Relaxed point defects in InAl4Sb5 (Imm2)

Each is one defect in a periodic cell, named by the atoms that it adds and removes. Nearby atoms may have rearranged, and its site needn't be the most stable one. Unless it was free, the lattice is the bulk crystal's, which may come from another functional.

One interstitial S atom (Al20In5SSb25), loosely relaxed in r2SCAN+rVV10:
51
Lattice="-8.803 0 6.2303 2.2007 11.0107 3.1152 -4.4015 0 -12.4606" pbc="T T T"
Sb -4.445 2.388 -10.871
Al -6.61 2.269 -9.316
Sb -6.611 0.013 -7.909
Sb -6.591 4.432 -7.762
Sb -2.282 8.836 -7.838
Al -8.726 4.42 -6.157
Al -4.42 4.495 -6.211
Al -4.404 8.787 -6.222
Sb -4.398 2.336 -4.666
Sb -8.782 6.625 -4.651
Sb -8.77 2.298 -4.593
Sb -4.37 6.642 -4.628
Al -11.023 2.526 -3.184
Al -6.558 2.23 -3.114
Al -2.227 2.331 -3.129
Al -6.588 6.591 -3.111
Al -2.196 6.559 -3.07
Al -10.99 6.691 -3.147
In -6.624 10.991 -3.09
In -2.168 11.009 -3.13
Sb -2.246 0.056 -1.763
Sb -11.02 0.332 -1.785
Sb -6.591 0.005 -1.668
Sb -6.562 4.395 -1.573
Sb -2.297 4.41 -1.46
Sb -11.04 4.583 -1.536
Sb -6.631 8.68 -1.461
Sb -2.255 8.705 -1.481
Al -8.793 4.288 -0.159
Al -8.902 9.147 -0.16
In -0.06 0.126 -0.064
In -4.385 0.003 0.03
Al -0.052 4.495 -0.006
Al -0.04 8.785 -0.007
Al -4.447 4.412 0.077
Al -4.43 8.764 0.058
Sb -8.803 2.25 1.597
Sb -4.392 6.593 1.615
Sb 0.006 6.647 1.576
Sb -4.426 2.294 1.657
S -9.317 8.197 1.808
Sb -8.706 5.822 1.966
Al -2.18 6.586 3.119
In -6.66 10.963 3.06
Al -6.613 2.218 3.155
Al -6.462 6.39 3.275
Sb -6.666 8.648 4.674
Sb -2.204 8.697 4.73
Sb -6.545 4.275 4.858
Al -4.447 8.747 6.184
Sb -4.421 10.968 7.644

One interstitial S atom (Al40In10SSb50, charge -2), relaxed in r2SCAN+rVV10:
101
Lattice="2.2007 -11.0107 9.3455 8.803 0 -12.4606 6.6022 11.0107 9.3455" pbc="T T T"
Sb 6.598 0.025 -7.92
Sb 11.041 4.386 -7.764
In 8.857 -0.026 -6.269
Al 8.79 -4.458 -6.162
Sb 8.821 2.295 -4.66
Sb 8.783 -6.634 -4.617
Sb 8.776 -2.304 -4.605
Sb 13.32 6.594 -4.566
Al 11.001 -6.538 -3.11
Al 6.594 -2.3 -3.074
Al 11.001 -2.257 -3.126
Al 6.635 2.237 -3.127
Al 11.011 2.246 -3.131
Al 11.057 6.547 -3.14
Sb 2.194 -0.013 -1.718
Sb 6.635 -0.005 -1.726
Sb 11.015 -0.002 -1.71
Sb 11.022 -8.659 -1.515
Sb 11.002 -4.39 -1.52
Sb 6.595 4.393 -1.532
Sb 10.964 4.398 -1.54
Sb 15.258 8.812 -1.532
Sb 6.506 -4.416 -1.449
Al 8.816 -8.754 -0.013
Al 8.77 -4.462 -0.025
Al 13.208 -4.469 0.002
In 8.814 -0.025 0.012
In 13.219 -0.018 0.004
In 4.43 0.055 -0.033
Al 8.785 4.431 0.003
Al 13.134 4.403 0.012
Al 13.132 8.788 0.014
Al 4.192 -4.468 0.161
Sb 4.555 -6.753 1.606
Sb 8.861 -6.605 1.585
Sb 8.867 -2.343 1.598
Sb 13.247 -2.337 1.604
Sb 4.553 -2.195 1.592
Sb 4.39 2.324 1.605
Sb 8.804 2.297 1.601
Sb 13.191 2.29 1.613
Sb 8.811 6.581 1.593
Sb 13.222 6.597 1.574
Al 2.199 -2.521 2.914
In 6.6 -10.979 3.122
Al 6.687 -6.603 3.138
Al 11.052 -6.569 3.111
Al 11.05 -2.279 3.114
Al 15.438 -2.317 3.137
Al 6.69 -2.214 3.125
Al 2.201 2.2 3.146
Al 6.593 2.234 3.103
Al 11.006 2.219 3.12
Al 15.433 2.267 3.071
Al 11.027 6.548 3.114
Al 6.605 6.554 3.12
Sb 2.184 -0.147 4.392
Sb 10.999 -0.026 4.536
Sb 15.404 -0.001 4.451
Sb 6.63 0.013 4.563
Sb 6.599 -4.402 4.686
Sb 11.028 -4.422 4.71
Sb 6.587 4.382 4.684
Sb 11.036 4.377 4.686
Sb 11.04 8.708 4.685
Sb 6.609 -8.698 4.764
Sb 2.2 -4.417 4.859
Al 8.807 8.778 6.134
Al 4.357 -8.765 6.218
Al 8.801 -4.463 6.215
In 4.328 -0.024 6.16
In 13.24 -0.021 6.205
In 17.564 0.063 6.206
Al 8.811 4.431 6.165
Al 4.419 -4.454 6.284
In 8.818 0.031 6.286
Al 4.412 4.486 6.261
Al 13.203 4.473 6.276
Sb 8.812 6.617 7.628
Sb 4.408 -6.626 7.834
Sb 4.412 -2.298 7.836
Sb 8.79 -2.334 7.824
Sb 13.167 -2.333 7.815
Sb 4.377 2.286 7.77
Sb 13.228 2.289 7.801
Sb 8.818 2.354 7.862
Al 6.6 -2.27 9.349
Al 10.983 -2.292 9.339
Al 6.55 2.197 9.306
Al 11.057 2.186 9.338
Al 6.6 -6.572 9.356
Al 6.836 6.542 9.507
Sb 6.613 -0.025 10.742
Sb 10.993 -0.05 10.756
Sb 6.606 -4.415 10.928
Sb 6.468 4.256 10.941
S 8.813 6.54 10.881
Al 8.81 4.639 12.307
In 8.791 0.072 12.483
Sb 8.789 -2.292 14.014
Sb 8.807 2.434 13.994

One interstitial S atom (Al40In10SSb50, charge -1, atomic moments summing to 0.5 μB), relaxed in r2SCAN+rVV10:
101
Lattice="2.2007 -11.0107 9.3455 8.803 0 -12.4606 6.6022 11.0107 9.3455" pbc="T T T"
Sb 6.625 -0.001 -7.938
Sb 11.023 4.385 -7.758
In 8.859 -0.026 -6.254
Al 8.783 -4.458 -6.14
Sb 8.815 2.3 -4.657
Sb 8.789 -6.639 -4.605
Sb 8.778 -2.302 -4.593
Sb 13.304 6.587 -4.578
Al 11.007 -6.559 -3.102
Al 6.586 -2.28 -3.079
Al 11.003 -2.263 -3.116
Al 11.003 2.245 -3.127
Al 6.623 2.255 -3.139
Al 11.053 6.544 -3.131
Sb 2.209 -0.013 -1.728
Sb 6.628 0.012 -1.733
Sb 11.014 -0.004 -1.71
Sb 11.016 -8.69 -1.505
Sb 6.522 -4.405 -1.464
Sb 11.005 -4.403 -1.519
Sb 6.591 4.396 -1.531
Sb 10.959 4.395 -1.533
Sb 15.347 8.733 -1.524
Al 8.806 -8.765 -0.007
Al 8.777 -4.459 -0.022
Al 13.207 -4.472 0.006
In 8.812 -0.013 0.006
In 13.217 -0.024 0.003
In 4.433 0.081 -0.031
Al 8.78 4.439 0.005
Al 13.121 4.39 0.026
Al 13.173 8.74 0.024
Al 4.202 -4.384 0.094
Sb 4.471 -6.667 1.609
Sb 8.831 -6.609 1.583
Sb 8.873 -2.335 1.592
Sb 13.243 -2.339 1.604
Sb 4.574 -2.174 1.59
Sb 4.391 2.335 1.617
Sb 8.804 2.305 1.601
Sb 13.199 2.271 1.624
Sb 8.809 6.595 1.593
Sb 13.224 6.575 1.593
Al 2.283 -2.498 2.988
In 6.613 -10.987 3.098
Al 6.654 -6.554 3.144
Al 11.032 -6.566 3.116
Al 11.051 -2.278 3.116
Al 15.429 -2.311 3.138
Al 6.709 -2.21 3.129
Al 2.201 2.203 3.15
Al 6.597 2.237 3.105
Al 11.006 2.213 3.119
Al 15.432 2.253 3.098
Al 11.019 6.546 3.117
Al 6.601 6.56 3.115
Sb 2.195 -0.13 4.419
Sb 11.005 -0.028 4.541
Sb 15.41 -0.015 4.495
Sb 6.632 0.016 4.563
Sb 6.601 -8.691 4.726
Sb 6.603 -4.382 4.707
Sb 11.029 -4.42 4.712
Sb 6.579 4.389 4.679
Sb 11.037 4.371 4.682
Sb 11.034 8.712 4.678
Sb 2.2 -4.416 4.888
Al 8.808 4.423 6.145
Al 8.796 8.787 6.117
Al 4.367 -8.762 6.213
Al 8.813 -4.457 6.227
In 4.346 -0.032 6.177
In 13.227 -0.01 6.232
Al 4.427 -4.462 6.305
In 8.821 0.021 6.283
Al 4.406 4.472 6.254
Al 13.198 4.471 6.273
Sb 8.805 6.616 7.6
Sb 4.414 -6.637 7.842
Sb 4.415 -2.304 7.847
Sb 8.807 -2.329 7.833
Sb 13.201 -2.332 7.825
Sb 4.368 2.285 7.775
Sb 13.206 2.308 7.826
Sb 8.788 2.354 7.845
In 2.203 -10.985 9.328
Al 11.002 -2.272 9.344
Al 6.541 2.18 9.306
Al 11.003 2.227 9.329
Al 6.603 -6.568 9.361
Al 6.61 -2.276 9.351
Al 6.817 6.469 9.445
Sb 6.611 -0.033 10.742
Sb 10.994 -0.013 10.752
Sb 6.602 -4.415 10.931
Sb 6.447 4.241 10.942
S 8.821 6.535 10.879
Al 8.727 4.627 12.376
In 8.787 0.065 12.477
Sb 8.776 -2.289 14.014
Sb 8.8 2.409 14.013
